Relaxed surfaces of HgSn3SbP (P21/m)

Miller indices refer to the conventional cell with roughly a = 7.4 Å, b = 4.1 Å, c = 11.6 Å, beta = 103.0°. A slab's termination, or an adsorbate's site, needn't be the most stable one. Unless it was free, the lattice is the bulk crystal's, which may come from another functional.

A (001) slab (2 Hg, 2 P, 2 Sb and 6 Sn atoms), relaxed in RPBE:
12
Lattice="4.1574 0 0 0 7.6629 0 0 0 24.6488" pbc="T T F"
Sb 3.118 3.424 7.024
Sn 1.039 1.764 8.505
Sn 1.039 4.977 8.597
Hg 3.118 7.128 10.236
P 1.039 3.326 10.786
Sn 3.118 2.186 12.042
Sn 1.039 5.476 12.607
P 3.118 4.337 13.863
Hg 1.039 0.535 14.413
Sn 3.118 2.686 16.052
Sn 3.118 5.899 16.144
Sb 1.039 4.239 17.625

A (001) slab with H added as an adsorbate (1 H, 4 Hg, 4 P, 4 Sb and 12 Sn atoms), relaxed in RPBE with the first 16 atoms held:
25
Lattice="-8.3147 0 0 -4.1574 -7.6629 0 0 0 24.6488" pbc="T T F"
Sb -9.354 -4.239 5.774
Sb -5.197 -4.239 5.774
Sn -11.433 -5.899 7.255
Sn -7.275 -5.899 7.255
Sn -7.275 -2.686 7.347
Sn -3.118 -2.686 7.347
Hg -5.197 -0.535 8.986
Hg -1.039 -0.535 8.986
P -7.275 -4.337 9.536
P -3.118 -4.337 9.536
Sn -9.354 -5.476 10.792
Sn -5.197 -5.476 10.792
Sn -7.275 -2.186 11.357
Sn -3.118 -2.186 11.357
P -9.354 -3.326 12.613
P -5.197 -3.326 12.613
Hg -7.24 -7.031 13.181
Hg -11.327 -6.344 13.177
H -7.481 -1.096 13.163
Sn -8.914 -1.415 14.535
Sn -4.881 -1.678 14.83
Sn -9.208 -4.706 14.936
Sn -5.293 -4.849 14.966
Sb -3.123 -3.474 16.424
Sb -7.161 -2.941 16.401

A (001) slab with OH added as an adsorbate (1 H, 4 Hg, 1 O, 4 P, 4 Sb and 12 Sn atoms), relaxed in RPBE with the first 16 atoms held:
26
Lattice="-8.3147 0 0 -4.1574 -7.6629 0 0 0 24.6488" pbc="T T F"
Sb -9.354 -4.239 5.774
Sb -5.197 -4.239 5.774
Sn -11.433 -5.899 7.255
Sn -7.275 -5.899 7.255
Sn -7.275 -2.686 7.347
Sn -3.118 -2.686 7.347
Hg -5.197 -0.535 8.986
Hg -1.039 -0.535 8.986
P -7.275 -4.337 9.536
P -3.118 -4.337 9.536
Sn -9.354 -5.476 10.792
Sn -5.197 -5.476 10.792
Sn -7.275 -2.186 11.357
Sn -3.118 -2.186 11.357
P -9.354 -3.326 12.613
P -5.197 -3.326 12.613
Hg -11.428 -7.221 13.227
Hg -7.344 -7.223 13.243
Sn -9.356 -4.949 14.749
Sn -5.199 -1.974 14.925
Sn -5.191 -5.351 15.095
Sn -1.032 -1.6 15.179
O -5.171 -7.256 16.384
Sb -7.282 -3.565 16.437
Sb -3.091 -3.528 16.437
H -5.522 -7.215 17.292

A (001) slab with OH added as an adsorbate (1 H, 4 Hg, 1 O, 4 P, 4 Sb and 12 Sn atoms), relaxed in RPBE with the first 16 atoms held:
26
Lattice="-8.3147 0 0 -4.1574 -7.6629 0 0 0 24.6488" pbc="T T F"
Sb -9.354 -4.239 5.774
Sb -5.197 -4.239 5.774
Sn -11.433 -5.899 7.255
Sn -7.275 -5.899 7.255
Sn -7.275 -2.686 7.347
Sn -3.118 -2.686 7.347
Hg -5.197 -0.535 8.986
Hg -1.039 -0.535 8.986
P -7.275 -4.337 9.536
P -3.118 -4.337 9.536
Sn -9.354 -5.476 10.792
Sn -5.197 -5.476 10.792
Sn -7.275 -2.186 11.357
Sn -3.118 -2.186 11.357
P -9.354 -3.326 12.613
P -5.197 -3.326 12.613
Hg -11.32 -7.177 13.285
Hg -7.388 -7.177 13.285
Sn -5.197 -5.058 14.785
Sn -9.354 -4.778 14.819
Sn -5.197 -1.86 14.991
Sn -1.039 -1.445 15.702
Sb -7.173 -3.583 16.474
Sb -3.221 -3.583 16.474
O -1.039 -0.843 17.666
H -5.197 -7.541 17.776

A (001) slab (4 Hg, 4 P, 4 Sb and 12 Sn atoms), relaxed in RPBE with the first 16 atoms held:
24
Lattice="-8.3147 0 0 -4.1574 -7.6629 0 0 0 24.6488" pbc="T T F"
Sb -9.354 -4.239 5.774
Sb -5.197 -4.239 5.774
Sn -11.433 -5.899 7.255
Sn -7.275 -5.899 7.255
Sn -7.275 -2.686 7.347
Sn -3.118 -2.686 7.347
Hg -5.197 -0.535 8.986
Hg -1.039 -0.535 8.986
P -7.275 -4.337 9.536
P -3.118 -4.337 9.536
Sn -9.354 -5.476 10.792
Sn -5.197 -5.476 10.792
Sn -7.275 -2.186 11.357
Sn -3.118 -2.186 11.357
P -9.354 -3.326 12.613
P -5.197 -3.326 12.613
Hg -11.456 -7.106 13.138
Hg -7.295 -7.105 13.133
Sn -9.38 -4.961 14.808
Sn -5.226 -4.953 14.815
Sn -5.227 -1.735 14.875
Sn -1.07 -1.734 14.866
Sb -7.307 -3.392 16.363
Sb -3.146 -3.395 16.36
